Relaxed structures from a DFT study of the Al vacancy at the coherent twin boundary on (111) in Al (Fm-3m)

They can include metastable forms, forms that only their symmetry keeps from distorting, and reference structures, such as a clean host or a free molecule. Many lattices were held, and may come from another functional. Learned potentials proposed many of the starting structures, and made any amorphous part.

A periodic cell with the fault and a point defect at one site (191 Al atoms), relaxed in r2SCAN:
191
Lattice="8.4618 -4.8854 0 0 9.7708 0 0 0 36.9409" pbc="T T T"
Al 5.641 -3.257 2.272
Al 1.41 -0.815 2.272
Al 4.231 -0.815 2.272
Al 7.053 -0.815 2.272
Al 0 1.628 2.272
Al 2.821 1.628 2.268
Al 5.642 1.628 2.272
Al 1.41 4.072 2.272
Al 4.231 4.072 2.272
Al 7.05 4.07 2.272
Al 0 6.514 2.272
Al 2.821 6.516 2.272
Al 7.052 -4.072 4.581
Al 2.821 -1.621 4.588
Al 5.642 -1.627 4.581
Al 1.41 0.814 4.583
Al 4.231 0.814 4.583
Al 7.051 0.813 4.581
Al 0.006 3.253 4.588
Al 2.821 3.257 4.583
Al 5.635 3.253 4.588
Al 1.412 5.7 4.581
Al 4.23 5.7 4.581
Al -0.001 8.143 4.581
Al 4.23 -2.443 6.88
Al 7.052 -2.442 6.88
Al 0.011 0.006 6.888
Al 2.821 0.03 6.913
Al 5.63 0.006 6.888
Al 1.437 2.428 6.913
Al 4.205 2.428 6.913
Al 7.051 2.444 6.88
Al -0.001 4.885 6.88
Al 2.821 4.873 6.888
Al 5.642 4.885 6.88
Al 1.411 7.328 6.88
Al 5.641 -3.257 9.192
Al 1.435 -0.793 9.192
Al 4.206 -0.793 9.192
Al 7.042 -0.809 9.192
Al 0.03 1.639 9.192
Al 5.611 1.639 9.192
Al 1.416 4.04 9.192
Al 4.225 4.04 9.192
Al 7.061 4.077 9.192
Al 0 6.514 9.192
Al 2.821 6.503 9.192
Al 4.23 -2.443 11.503
Al 7.052 -2.442 11.503
Al 0.011 0.006 11.495
Al 2.821 0.03 11.471
Al 5.63 0.006 11.495
Al 1.437 2.428 11.471
Al 4.205 2.428 11.471
Al 7.051 2.444 11.503
Al -0.001 4.885 11.503
Al 2.821 4.873 11.495
Al 5.642 4.885 11.503
Al 1.411 7.328 11.503
Al 7.052 -4.072 13.803
Al 2.821 -1.621 13.796
Al 5.642 -1.627 13.803
Al 1.41 0.814 13.8
Al 4.231 0.814 13.8
Al 7.051 0.813 13.803
Al 0.006 3.253 13.796
Al 2.821 3.257 13.8
Al 5.635 3.253 13.796
Al 1.412 5.7 13.803
Al 4.23 5.7 13.803
Al -0.001 8.143 13.803
Al 5.641 -3.257 16.112
Al 1.41 -0.815 16.111
Al 4.231 -0.815 16.111
Al 7.053 -0.815 16.112
Al 0 1.628 16.111
Al 2.821 1.628 16.115
Al 5.642 1.628 16.111
Al 1.41 4.072 16.111
Al 4.231 4.072 16.111
Al 7.05 4.07 16.112
Al 0 6.514 16.112
Al 2.821 6.516 16.112
Al 4.231 -2.442 18.418
Al 7.052 -2.443 18.418
Al 0 0 18.417
Al 2.821 -0.001 18.418
Al 5.641 0 18.417
Al 1.409 2.443 18.418
Al 4.232 2.443 18.418
Al 7.051 2.442 18.418
Al 0 4.885 18.418
Al 2.821 4.885 18.417
Al 5.641 4.885 18.418
Al 1.41 7.329 18.418
Al 7.052 -4.071 20.723
Al 2.821 -1.629 20.723
Al 5.641 -1.628 20.723
Al 1.41 0.814 20.724
Al 4.231 0.814 20.724
Al 7.051 0.814 20.723
Al 0 3.257 20.723
Al 2.821 3.257 20.724
Al 5.641 3.257 20.723
Al 1.411 5.699 20.723
Al 4.231 5.699 20.723
Al 0 8.143 20.723
Al 5.641 -3.257 23.033
Al 1.411 -0.813 23.033
Al 4.23 -0.813 23.033
Al 7.051 -0.814 23.033
Al 0.002 1.629 23.033
Al 2.821 1.628 23.033
Al 5.639 1.629 23.033
Al 1.411 4.07 23.033
Al 4.23 4.07 23.033
Al 7.052 4.072 23.033
Al 0 6.514 23.033
Al 2.821 6.513 23.033
Al 4.23 -2.443 25.337
Al 7.052 -2.442 25.337
Al 0.001 0.001 25.337
Al 2.821 0.001 25.338
Al 5.64 0.001 25.337
Al 1.411 2.442 25.338
Al 4.23 2.442 25.338
Al 7.051 2.443 25.337
Al 0 4.885 25.337
Al 2.821 4.884 25.337
Al 5.641 4.885 25.337
Al 1.411 7.328 25.337
Al 7.052 -4.071 27.662
Al 2.821 -1.628 27.662
Al 5.641 -1.628 27.662
Al 1.411 0.814 27.662
Al 4.23 0.814 27.662
Al 7.051 0.814 27.662
Al 0.001 3.257 27.662
Al 2.821 3.256 27.662
Al 5.641 3.257 27.662
Al 1.411 5.699 27.662
Al 4.231 5.699 27.662
Al 0 8.143 27.662
Al 4.23 -2.443 29.987
Al 7.052 -2.442 29.987
Al 0.001 0.001 29.987
Al 2.821 0.001 29.987
Al 5.64 0.001 29.987
Al 1.411 2.442 29.987
Al 4.23 2.442 29.987
Al 7.051 2.443 29.987
Al 0 4.885 29.987
Al 2.821 4.884 29.987
Al 5.641 4.885 29.987
Al 1.411 7.328 29.987
Al 5.641 -3.257 32.292
Al 1.411 -0.813 32.291
Al 4.23 -0.813 32.291
Al 7.051 -0.814 32.291
Al 0.002 1.629 32.291
Al 2.821 1.628 32.291
Al 5.639 1.629 32.291
Al 1.411 4.07 32.291
Al 4.23 4.07 32.291
Al 7.052 4.072 32.291
Al 0 6.514 32.292
Al 2.821 6.513 32.291
Al 7.052 -4.071 34.601
Al 2.821 -1.629 34.601
Al 5.641 -1.628 34.601
Al 1.41 0.814 34.6
Al 4.231 0.814 34.6
Al 7.051 0.814 34.601
Al 0 3.257 34.601
Al 2.821 3.257 34.6
Al 5.641 3.257 34.601
Al 1.411 5.699 34.601
Al 4.231 5.699 34.601
Al 0 8.143 34.601
Al 4.231 -2.442 36.906
Al 7.052 -2.443 36.906
Al 0 0 36.908
Al 2.821 -0.001 36.906
Al 5.641 0 36.908
Al 1.409 2.443 36.906
Al 4.232 2.443 36.906
Al 7.051 2.442 36.906
Al 0 4.885 36.906
Al 2.821 4.885 36.908
Al 5.641 4.885 36.906
Al 1.41 7.329 36.906

A periodic cell with the fault and a point defect at one site (191 Al atoms), relaxed in r2SCAN:
191
Lattice="8.4618 -4.8854 0 0 9.7708 0 0 0 36.9409" pbc="T T T"
Al 5.649 -3.262 2.283
Al 1.41 -0.814 2.274
Al 4.231 -0.817 2.27
Al 7.053 -0.813 2.27
Al 0 1.629 2.274
Al 2.813 1.624 2.283
Al 5.639 1.629 2.27
Al 1.408 4.073 2.27
Al 4.23 4.069 2.27
Al 7.051 4.071 2.274
Al 0 6.523 2.283
Al 2.823 6.515 2.27
Al 7.076 -4.085 4.611
Al 2.814 -1.625 4.579
Al 5.642 -1.63 4.577
Al 1.386 0.8 4.611
Al 4.229 0.814 4.577
Al 7.052 0.816 4.577
Al 0 3.25 4.579
Al 2.82 3.256 4.577
Al 5.647 3.261 4.579
Al 1.41 5.701 4.577
Al 4.232 5.7 4.577
Al 0 8.171 4.611
Al 7.073 -2.476 6.872
Al 4.233 -2.444 6.871
Al 2.781 -0.002 6.872
Al 5.641 0 6.871
Al 1.389 2.41 6.872
Al 4.229 2.442 6.871
Al 7.069 2.478 6.872
Al 0 4.888 6.871
Al 2.821 4.885 6.871
Al 5.68 4.884 6.872
Al 1.392 7.363 6.872
Al 5.65 -3.262 9.183
Al 1.395 -0.805 9.151
Al 4.233 -0.816 9.185
Al 7.052 -0.811 9.185
Al 0 1.611 9.151
Al 2.812 1.624 9.183
Al 5.638 1.628 9.185
Al 1.41 4.074 9.185
Al 4.229 4.069 9.185
Al 7.067 4.08 9.151
Al 0 6.524 9.183
Al 2.823 6.513 9.185
Al 4.234 -2.444 11.503
Al 7.055 -2.445 11.496
Al 0 0 11.5
Al 2.817 -0.002 11.496
Al 5.641 0 11.507
Al 1.407 2.44 11.496
Al 4.228 2.441 11.503
Al 7.052 2.447 11.496
Al 0 4.889 11.503
Al 2.821 4.885 11.507
Al 5.645 4.883 11.496
Al 1.41 7.332 11.496
Al 7.05 -4.07 13.806
Al 2.821 -1.629 13.804
Al 5.641 -1.629 13.807
Al 1.412 0.815 13.806
Al 4.231 0.814 13.807
Al 7.052 0.814 13.807
Al 0 3.258 13.804
Al 2.821 3.257 13.807
Al 5.641 3.257 13.804
Al 1.41 5.7 13.807
Al 4.231 5.7 13.807
Al 0 8.14 13.806
Al 5.641 -3.257 16.113
Al 1.411 -0.814 16.112
Al 4.23 -0.815 16.114
Al 7.052 -0.815 16.114
Al 0 1.629 16.112
Al 2.82 1.628 16.113
Al 5.641 1.63 16.114
Al 1.409 4.071 16.114
Al 4.232 4.071 16.114
Al 7.051 4.071 16.112
Al 0 6.514 16.113
Al 2.82 6.515 16.114
Al 4.23 -2.442 18.42
Al 7.052 -2.444 18.42
Al 0 0 18.42
Al 2.82 0 18.42
Al 5.641 0 18.421
Al 1.41 2.442 18.42
Al 4.231 2.443 18.42
Al 7.052 2.444 18.42
Al 0 4.885 18.42
Al 2.821 4.885 18.421
Al 5.642 4.885 18.42
Al 1.41 7.329 18.42
Al 7.053 -4.072 20.726
Al 2.819 -1.628 20.726
Al 5.642 -1.629 20.725
Al 1.409 0.814 20.726
Al 4.23 0.814 20.725
Al 7.052 0.815 20.725
Al 0 3.255 20.726
Al 2.82 3.256 20.725
Al 5.642 3.258 20.726
Al 1.41 5.701 20.725
Al 4.232 5.7 20.725
Al 0 8.144 20.726
Al 5.642 -3.257 23.035
Al 1.41 -0.814 23.035
Al 4.23 -0.815 23.035
Al 7.052 -0.815 23.035
Al 0 1.628 23.035
Al 2.82 1.628 23.035
Al 5.641 1.629 23.035
Al 1.41 4.071 23.035
Al 4.232 4.071 23.035
Al 7.052 4.072 23.035
Al 0 6.515 23.035
Al 2.821 6.515 23.035
Al 4.231 -2.442 25.339
Al 7.052 -2.444 25.34
Al 0 0 25.339
Al 2.819 0 25.34
Al 5.641 0 25.339
Al 1.41 2.441 25.34
Al 4.231 2.443 25.339
Al 7.052 2.444 25.34
Al 0 4.885 25.339
Al 2.821 4.885 25.339
Al 5.642 4.886 25.34
Al 1.409 7.329 25.34
Al 7.052 -4.071 27.663
Al 2.82 -1.628 27.664
Al 5.641 -1.629 27.664
Al 1.41 0.814 27.663
Al 4.231 0.815 27.664
Al 7.052 0.814 27.664
Al 0 3.256 27.664
Al 2.821 3.256 27.664
Al 5.642 3.257 27.664
Al 1.41 5.7 27.664
Al 4.231 5.7 27.664
Al 0 8.143 27.663
Al 4.23 -2.442 29.988
Al 7.052 -2.444 29.988
Al 0 0 29.988
Al 2.819 0 29.988
Al 5.641 0 29.99
Al 1.41 2.441 29.988
Al 4.231 2.443 29.988
Al 7.052 2.444 29.988
Al 0 4.885 29.988
Al 2.821 4.885 29.99
Al 5.643 4.885 29.988
Al 1.41 7.329 29.988
Al 5.641 -3.257 32.293
Al 1.41 -0.814 32.293
Al 4.231 -0.814 32.293
Al 7.051 -0.815 32.293
Al 0 1.629 32.293
Al 2.821 1.629 32.293
Al 5.642 1.629 32.293
Al 1.41 4.071 32.293
Al 4.231 4.072 32.293
Al 7.051 4.071 32.293
Al 0 6.513 32.293
Al 2.82 6.514 32.293
Al 7.05 -4.071 34.602
Al 2.821 -1.628 34.604
Al 5.641 -1.629 34.601
Al 1.411 0.815 34.602
Al 4.23 0.814 34.601
Al 7.052 0.815 34.601
Al 0 3.257 34.604
Al 2.82 3.257 34.601
Al 5.641 3.257 34.604
Al 1.41 5.7 34.601
Al 4.231 5.7 34.601
Al 0 8.141 34.602
Al 4.232 -2.443 36.905
Al 7.05 -2.442 36.907
Al 0 0 36.903
Al 2.822 0.001 36.907
Al 5.641 0 36.906
Al 1.411 2.443 36.907
Al 4.23 2.442 36.905
Al 7.051 2.441 36.907
Al 0 4.887 36.905
Al 2.821 4.885 36.906
Al 5.64 4.886 36.907
Al 1.41 7.327 36.907

A periodic cell with the fault and a point defect at one site (191 Al atoms), relaxed in r2SCAN:
191
Lattice="8.4618 -4.8854 0 0 9.7708 0 0 0 36.9409" pbc="T T T"
Al 5.643 -3.258 2.267
Al 1.41 -0.785 2.303
Al 4.226 -0.812 2.269
Al 7.053 -0.815 2.267
Al 0.026 1.614 2.303
Al 2.795 1.614 2.303
Al 5.639 1.627 2.267
Al 1.41 4.066 2.269
Al 4.229 4.07 2.267
Al 7.056 4.074 2.269
Al 0 6.516 2.267
Al 2.821 6.516 2.267
Al 7.089 -4.071 4.568
Al 2.802 -1.597 4.568
Al 5.64 -1.628 4.569
Al 4.194 0.815 4.568
Al 7.051 0.814 4.569
Al 0.018 3.225 4.568
Al 2.802 3.225 4.568
Al 5.642 3.258 4.569
Al 1.41 5.698 4.569
Al 4.231 5.7 4.569
Al 0.019 8.174 4.568
Al 0.026 0.015 6.827
Al 2.795 0.015 6.827
Al 1.41 2.413 6.827
Al 4.228 -2.442 6.864
Al 7.059 -2.447 6.862
Al 5.639 0.002 6.864
Al 4.223 2.438 6.862
Al 7.054 2.444 6.864
Al 0 4.883 6.864
Al 2.821 4.883 6.864
Al 5.643 4.887 6.864
Al 1.41 7.337 6.862
Al 5.641 -3.257 9.185
Al 1.41 -0.811 9.182
Al 4.222 -0.809 9.172
Al 7.051 -0.814 9.185
Al 0.003 1.627 9.182
Al 2.818 1.627 9.182
Al 5.641 1.629 9.185
Al 1.41 4.061 9.172
Al 4.231 4.071 9.185
Al 7.06 4.076 9.172
Al 0 6.514 9.185
Al 2.82 6.514 9.185
Al 4.231 -2.441 11.506
Al 7.051 -2.442 11.508
Al 2.823 -0.001 11.507
Al 5.64 -0.001 11.506
Al 1.41 2.445 11.507
Al 4.232 2.443 11.508
Al 7.051 2.444 11.506
Al 0.001 4.885 11.506
Al 2.819 4.885 11.506
Al 5.642 4.885 11.506
Al 8.46 4.884 11.507
Al 1.41 7.327 11.508
Al 7.052 -4.071 13.808
Al 2.82 -1.628 13.808
Al 5.641 -1.629 13.809
Al 1.41 0.814 13.809
Al 4.23 0.814 13.808
Al 7.051 0.814 13.809
Al 0 3.256 13.808
Al 2.82 3.256 13.808
Al 5.641 3.257 13.809
Al 1.41 5.7 13.809
Al 4.231 5.7 13.809
Al 0 8.143 13.808
Al 5.641 -3.258 16.118
Al 1.41 -0.813 16.118
Al 4.23 -0.814 16.118
Al 7.052 -0.814 16.118
Al 0.001 1.628 16.118
Al 2.82 1.628 16.118
Al 5.641 1.628 16.118
Al 1.41 4.071 16.118
Al 4.23 4.071 16.118
Al 7.052 4.072 16.118
Al -0.001 6.514 16.118
Al 2.821 6.514 16.118
Al 4.231 -2.442 18.423
Al 7.053 -2.444 18.423
Al 0.001 0 18.423
Al 2.82 0 18.423
Al 5.64 0 18.423
Al 1.41 2.442 18.423
Al 4.23 2.442 18.423
Al 7.052 2.443 18.423
Al 0.001 4.885 18.423
Al 2.82 4.885 18.423
Al 5.642 4.885 18.423
Al 1.41 7.33 18.423
Al 7.053 -4.071 20.728
Al 2.82 -1.627 20.728
Al 5.641 -1.628 20.729
Al 1.41 0.814 20.729
Al 4.229 0.814 20.728
Al 7.051 0.814 20.728
Al 0.001 3.256 20.728
Al 2.82 3.256 20.728
Al 5.641 3.257 20.729
Al 1.41 5.699 20.729
Al 4.231 5.7 20.728
Al 0.001 8.144 20.728
Al 5.642 -3.257 23.037
Al 1.41 -0.813 23.038
Al 4.23 -0.814 23.037
Al 7.051 -0.815 23.037
Al 0.001 1.628 23.038
Al 2.82 1.628 23.038
Al 5.641 1.629 23.037
Al 1.41 4.07 23.037
Al 4.231 4.07 23.037
Al 7.052 4.072 23.037
Al 0.001 6.514 23.037
Al 2.82 6.514 23.037
Al 4.231 -2.442 25.341
Al 7.053 -2.443 25.342
Al 0 0 25.341
Al 2.82 0 25.341
Al 5.641 0 25.341
Al 1.41 2.442 25.341
Al 4.23 2.442 25.342
Al 7.051 2.443 25.341
Al 0 4.885 25.341
Al 2.82 4.885 25.341
Al 5.641 4.885 25.341
Al 1.41 7.329 25.342
Al 7.053 -4.071 27.665
Al 2.82 -1.627 27.665
Al 5.641 -1.628 27.665
Al 1.41 0.814 27.665
Al 4.23 0.814 27.665
Al 7.051 0.814 27.666
Al 0 3.256 27.665
Al 2.82 3.256 27.665
Al 5.641 3.257 27.665
Al 1.41 5.699 27.665
Al 4.231 5.7 27.666
Al 0.001 8.143 27.665
Al 4.23 -2.442 29.99
Al 7.051 -2.442 29.989
Al 0 0 29.989
Al 2.82 0 29.989
Al 5.64 0 29.99
Al 1.41 2.442 29.989
Al 4.231 2.443 29.989
Al 7.052 2.443 29.99
Al 0 4.885 29.99
Al 2.82 4.885 29.99
Al 5.642 4.886 29.99
Al 1.41 7.328 29.989
Al 5.641 -3.257 32.292
Al 8.46 -3.256 32.294
Al 4.231 -0.814 32.295
Al 7.052 -0.814 32.292
Al 2.822 1.629 32.294
Al 5.641 1.628 32.292
Al 1.41 4.072 32.295
Al 4.231 4.071 32.292
Al 7.051 4.071 32.295
Al 0 6.514 32.292
Al 2.821 6.514 32.292
Al 1.41 8.955 32.294
Al 7.05 -4.07 34.602
Al 5.642 -1.629 34.6
Al 8.46 -1.628 34.602
Al 1.41 0.814 34.599
Al 4.232 0.815 34.602
Al 7.051 0.814 34.6
Al 2.822 3.257 34.602
Al 5.641 3.257 34.6
Al 1.41 5.7 34.6
Al 4.231 5.7 34.6
Al 0 8.141 34.602
Al 2.82 8.141 34.602
Al 4.233 -2.442 36.904
Al 7.059 -2.447 36.916
Al -0.001 0 36.909
Al 2.821 0 36.909
Al 5.642 -0.002 36.904
Al 1.41 2.443 36.909
Al 4.223 2.438 36.916
Al 7.049 2.443 36.904
Al 0.002 4.887 36.904
Al 2.819 4.887 36.904
Al 5.64 4.883 36.904
Al 1.41 7.337 36.916

A periodic cell with the fault and a point defect at one site (191 Al atoms), relaxed in r2SCAN:
191
Lattice="8.4618 -4.8854 0 0 9.7708 0 0 0 36.9409" pbc="T T T"
Al 2.821 0.028 0
Al 1.435 2.429 0
Al 4.206 2.429 0
Al 5.641 -3.257 2.26
Al 1.429 -0.782 2.26
Al 4.212 -0.782 2.26
Al 7.052 -0.815 2.26
Al 0.037 1.628 2.26
Al 5.604 1.628 2.26
Al 1.429 4.039 2.26
Al 4.212 4.039 2.26
Al 7.051 4.071 2.26
Al 0 6.514 2.26
Al 2.821 6.515 2.26
Al 1.434 0.828 4.524
Al 4.207 0.828 4.524
Al 2.821 3.23 4.524
Al 7.053 -4.07 4.56
Al 2.821 -1.623 4.559
Al 5.639 -1.628 4.56
Al 7.05 0.816 4.56
Al 0.005 3.254 4.559
Al 5.636 3.254 4.559
Al 1.41 5.698 4.56
Al 4.232 5.698 4.56
Al 0.002 8.143 4.56
Al 0.008 0.005 6.85
Al 5.633 0.005 6.85
Al 2.821 4.876 6.85
Al 7.051 -2.44 6.862
Al 2.821 0 6.857
Al 8.46 -0.001 6.862
Al 1.41 2.443 6.857
Al 4.231 2.443 6.857
Al 7.052 2.445 6.862
Al 5.643 4.885 6.862
Al 1.412 7.327 6.862
Al 4.229 7.327 6.862
Al 5.641 -3.257 9.186
Al 1.41 -0.814 9.184
Al 4.231 -0.814 9.184
Al 7.052 -0.815 9.186
Al 0 1.628 9.184
Al 2.821 1.628 9.189
Al 5.641 1.628 9.184
Al 1.41 4.072 9.184
Al 4.231 4.072 9.184
Al 7.051 4.071 9.186
Al 0 6.514 9.186
Al 2.821 6.515 9.186
Al 4.231 -2.442 11.508
Al 7.052 -2.443 11.508
Al 0 0 11.507
Al 2.821 -0.001 11.507
Al 5.641 0 11.507
Al 1.409 2.443 11.507
Al 4.232 2.443 11.507
Al 7.051 2.443 11.508
Al 0 4.885 11.508
Al 2.821 4.885 11.507
Al 5.641 4.885 11.508
Al 1.411 7.329 11.508
Al 7.052 -4.072 13.811
Al 2.821 -1.629 13.811
Al 5.641 -1.628 13.811
Al 1.411 0.814 13.81
Al 4.231 0.814 13.81
Al 7.051 0.814 13.811
Al 0 3.257 13.811
Al 2.821 3.257 13.81
Al 5.641 3.257 13.811
Al 1.411 5.7 13.811
Al 4.23 5.7 13.811
Al 0 8.143 13.811
Al 5.641 -3.257 16.119
Al 1.411 -0.813 16.12
Al 4.23 -0.813 16.12
Al 7.051 -0.814 16.12
Al 0.002 1.629 16.12
Al 2.821 1.628 16.12
Al 5.64 1.629 16.12
Al 1.411 4.07 16.12
Al 4.23 4.07 16.12
Al 7.052 4.071 16.12
Al 0 6.514 16.119
Al 2.821 6.513 16.12
Al 4.23 -2.442 18.425
Al 7.052 -2.443 18.425
Al 0.001 0 18.425
Al 2.821 0.001 18.426
Al 5.64 0 18.425
Al 1.411 2.442 18.426
Al 4.23 2.442 18.426
Al 7.051 2.443 18.425
Al 0 4.885 18.425
Al 2.821 4.884 18.425
Al 5.641 4.885 18.425
Al 1.411 7.329 18.425
Al 7.052 -4.071 20.731
Al 2.821 -1.628 20.731
Al 5.641 -1.628 20.731
Al 1.411 0.815 20.731
Al 4.23 0.815 20.731
Al 7.051 0.814 20.731
Al 0.001 3.257 20.731
Al 2.821 3.256 20.731
Al 5.64 3.257 20.731
Al 1.411 5.699 20.731
Al 4.23 5.699 20.731
Al 0 8.143 20.731
Al 5.641 -3.257 23.04
Al 1.411 -0.813 23.04
Al 4.23 -0.813 23.04
Al 7.051 -0.814 23.04
Al 0.001 1.629 23.04
Al 2.821 1.628 23.038
Al 5.64 1.629 23.04
Al 1.411 4.07 23.04
Al 4.231 4.07 23.04
Al 7.051 4.071 23.04
Al 0 6.514 23.04
Al 2.821 6.514 23.04
Al 4.23 -2.442 25.343
Al 7.052 -2.443 25.343
Al 0.001 0.001 25.344
Al 2.821 0.001 25.343
Al 5.64 0.001 25.344
Al 1.412 2.442 25.343
Al 4.23 2.442 25.343
Al 7.051 2.443 25.343
Al 0 4.885 25.343
Al 2.821 4.884 25.344
Al 5.641 4.885 25.343
Al 1.411 7.329 25.343
Al 7.052 -4.07 27.668
Al 2.821 -1.628 27.667
Al 5.64 -1.628 27.668
Al 1.411 0.815 27.667
Al 4.23 0.815 27.667
Al 7.051 0.815 27.668
Al 0.001 3.257 27.667
Al 2.821 3.256 27.667
Al 5.641 3.257 27.667
Al 1.41 5.699 27.668
Al 4.231 5.699 27.668
Al 0.001 8.142 27.668
Al 4.231 -2.442 29.99
Al 7.052 -2.443 29.99
Al 0 0 29.994
Al 2.821 -0.001 29.991
Al 5.641 0 29.994
Al 1.409 2.443 29.991
Al 4.232 2.443 29.991
Al 7.051 2.442 29.99
Al 0.001 4.885 29.99
Al 2.821 4.885 29.994
Al 5.64 4.885 29.99
Al 1.41 7.329 29.99
Al 5.641 -3.257 32.293
Al 8.461 -3.257 32.295
Al 4.231 -0.815 32.295
Al 7.052 -0.815 32.293
Al 2.821 1.628 32.292
Al 5.642 1.629 32.295
Al 1.409 4.072 32.295
Al 4.232 4.072 32.295
Al 7.051 4.071 32.293
Al 0 6.514 32.293
Al 2.821 6.515 32.293
Al 1.41 8.956 32.295
Al 2.821 -1.62 34.613
Al 5.644 -1.628 34.601
Al 1.41 0.814 34.606
Al 4.231 0.814 34.606
Al 7.052 0.812 34.601
Al 0.007 3.253 34.613
Al 2.821 3.257 34.606
Al 5.634 3.253 34.613
Al 8.459 3.258 34.601
Al 1.412 5.701 34.601
Al 4.229 5.701 34.601
Al 7.051 5.697 34.601
Al 4.232 -2.441 36.902
Al 7.053 -2.444 36.902
Al 0.004 0.003 36.904
Al 5.637 0.003 36.904
Al 7.05 2.441 36.902
Al 0.002 4.885 36.902
Al 2.821 4.88 36.904
Al 5.639 4.885 36.902
Al 1.41 7.33 36.902

A periodic cell with the fault and a point defect at one site (191 Al atoms), relaxed in r2SCAN:
191
Lattice="8.4618 -4.8854 0 0 9.7708 0 0 0 36.9409" pbc="T T T"
Al 1.384 -0.799 2.216
Al 0 1.598 2.216
Al 7.078 4.086 2.216
Al 5.646 -3.26 2.252
Al 4.23 -0.813 2.254
Al 7.051 -0.816 2.254
Al 2.815 1.625 2.252
Al 5.643 1.629 2.254
Al 1.411 4.07 2.254
Al 4.232 4.073 2.254
Al 0 6.52 2.252
Al 2.819 6.514 2.254
Al 2.813 -1.624 4.548
Al 0 3.248 4.548
Al 5.649 3.261 4.548
Al 7.052 -4.071 4.555
Al 5.64 -1.629 4.56
Al 1.41 0.814 4.555
Al 4.231 0.816 4.56
Al 7.053 0.813 4.56
Al 2.822 3.256 4.56
Al 1.409 5.698 4.56
Al 4.231 5.701 4.56
Al 0 8.142 4.555
Al 4.23 -2.442 6.863
Al 7.051 -2.442 6.861
Al 0 0 6.864
Al 2.821 0 6.861
Al 5.641 0 6.863
Al 1.41 2.443 6.861
Al 4.232 2.443 6.863
Al 7.051 2.442 6.861
Al 0 4.884 6.863
Al 2.821 4.885 6.863
Al 5.641 4.885 6.861
Al 1.411 7.328 6.861
Al 5.641 -3.257 9.183
Al 1.411 -0.815 9.185
Al 4.23 -0.814 9.186
Al 7.051 -0.815 9.186
Al 0 1.63 9.185
Al 2.821 1.628 9.183
Al 5.642 1.629 9.186
Al 1.41 4.071 9.186
Al 4.231 4.071 9.186
Al 7.05 4.071 9.185
Al 0 6.514 9.183
Al 2.82 6.514 9.186
Al 4.231 -2.443 11.508
Al 7.052 -2.444 11.509
Al 0 0 11.51
Al 2.82 0 11.509
Al 5.641 0 11.509
Al 1.41 2.442 11.509
Al 4.231 2.443 11.508
Al 7.052 2.443 11.509
Al 0 4.885 11.508
Al 2.821 4.885 11.509
Al 5.642 4.886 11.509
Al 1.41 7.329 11.509
Al 7.052 -4.072 13.813
Al 2.819 -1.628 13.812
Al 5.642 -1.629 13.812
Al 1.41 0.814 13.813
Al 4.23 0.814 13.812
Al 7.052 0.815 13.812
Al 0 3.256 13.812
Al 2.82 3.256 13.812
Al 5.642 3.258 13.812
Al 1.41 5.7 13.812
Al 4.232 5.7 13.812
Al 0 8.143 13.813
Al 5.642 -3.257 16.121
Al 1.41 -0.814 16.121
Al 4.23 -0.815 16.121
Al 7.052 -0.815 16.121
Al 0 1.628 16.121
Al 2.82 1.628 16.121
Al 5.641 1.629 16.121
Al 1.41 4.071 16.121
Al 4.232 4.071 16.121
Al 7.052 4.072 16.121
Al 0 6.515 16.121
Al 2.82 6.515 16.121
Al 4.231 -2.443 18.427
Al 7.052 -2.444 18.427
Al 0 0 18.427
Al 2.819 0 18.427
Al 5.641 0 18.427
Al 1.41 2.441 18.427
Al 4.231 2.443 18.427
Al 7.052 2.444 18.427
Al 0 4.885 18.427
Al 2.821 4.885 18.427
Al 5.643 4.885 18.427
Al 1.41 7.329 18.427
Al 7.052 -4.072 20.733
Al 2.82 -1.628 20.733
Al 5.641 -1.629 20.733
Al 1.41 0.814 20.733
Al 4.23 0.815 20.733
Al 7.052 0.815 20.733
Al 0 3.256 20.733
Al 2.82 3.256 20.733
Al 5.642 3.257 20.733
Al 1.41 5.7 20.733
Al 4.232 5.7 20.733
Al 0 8.143 20.733
Al 5.642 -3.258 23.042
Al 1.41 -0.814 23.041
Al 4.23 -0.814 23.042
Al 7.052 -0.815 23.042
Al 0 1.628 23.041
Al 2.819 1.628 23.042
Al 5.642 1.629 23.042
Al 1.41 4.07 23.042
Al 4.232 4.071 23.042
Al 7.052 4.072 23.041
Al 0 6.515 23.042
Al 2.82 6.515 23.042
Al 4.231 -2.443 25.346
Al 7.052 -2.443 25.345
Al 0 0 25.344
Al 2.82 0 25.345
Al 5.641 0 25.345
Al 1.41 2.442 25.345
Al 4.231 2.443 25.346
Al 7.052 2.444 25.345
Al 0 4.886 25.346
Al 2.821 4.885 25.345
Al 5.642 4.885 25.345
Al 1.41 7.329 25.345
Al 7.05 -4.071 27.669
Al 2.821 -1.628 27.67
Al 5.642 -1.629 27.668
Al 1.411 0.815 27.669
Al 4.23 0.814 27.668
Al 7.051 0.815 27.668
Al 0 3.257 27.67
Al 2.82 3.257 27.668
Al 5.641 3.257 27.67
Al 1.41 5.7 27.668
Al 4.231 5.699 27.668
Al 0 8.141 27.669
Al 4.232 -2.443 29.991
Al 7.051 -2.442 29.993
Al 0 0 29.99
Al 2.821 0 29.993
Al 5.641 0 29.99
Al 1.411 2.443 29.993
Al 4.23 2.442 29.991
Al 7.051 2.442 29.993
Al 0 4.886 29.991
Al 2.821 4.885 29.99
Al 5.641 4.886 29.993
Al 1.41 7.327 29.993
Al 5.649 -3.261 32.306
Al 1.41 -0.814 32.299
Al 4.231 -0.816 32.294
Al 7.053 -0.813 32.294
Al 0 1.628 32.299
Al 2.813 1.624 32.306
Al 5.64 1.629 32.294
Al 1.409 4.072 32.294
Al 4.231 4.069 32.294
Al 7.052 4.071 32.299
Al 0 6.522 32.306
Al 2.822 6.514 32.294
Al 7.078 -4.086 34.638
Al 2.815 -1.625 34.601
Al 5.643 -1.629 34.6
Al 1.384 0.799 34.638
Al 4.23 0.813 34.6
Al 7.051 0.816 34.6
Al 0 3.251 34.601
Al 2.819 3.257 34.6
Al 5.646 3.26 34.601
Al 1.411 5.701 34.6
Al 4.232 5.698 34.6
Al 0 8.173 34.638
Al 7.07 -2.475 36.897
Al 4.231 -2.443 36.897
Al 2.784 0 36.897
Al 5.641 0 36.897
Al 1.392 2.411 36.897
Al 4.231 2.443 36.897
Al 7.07 2.475 36.897
Al 0 4.885 36.897
Al 2.821 4.885 36.897
Al 5.678 4.885 36.897
Al 1.392 7.36 36.897
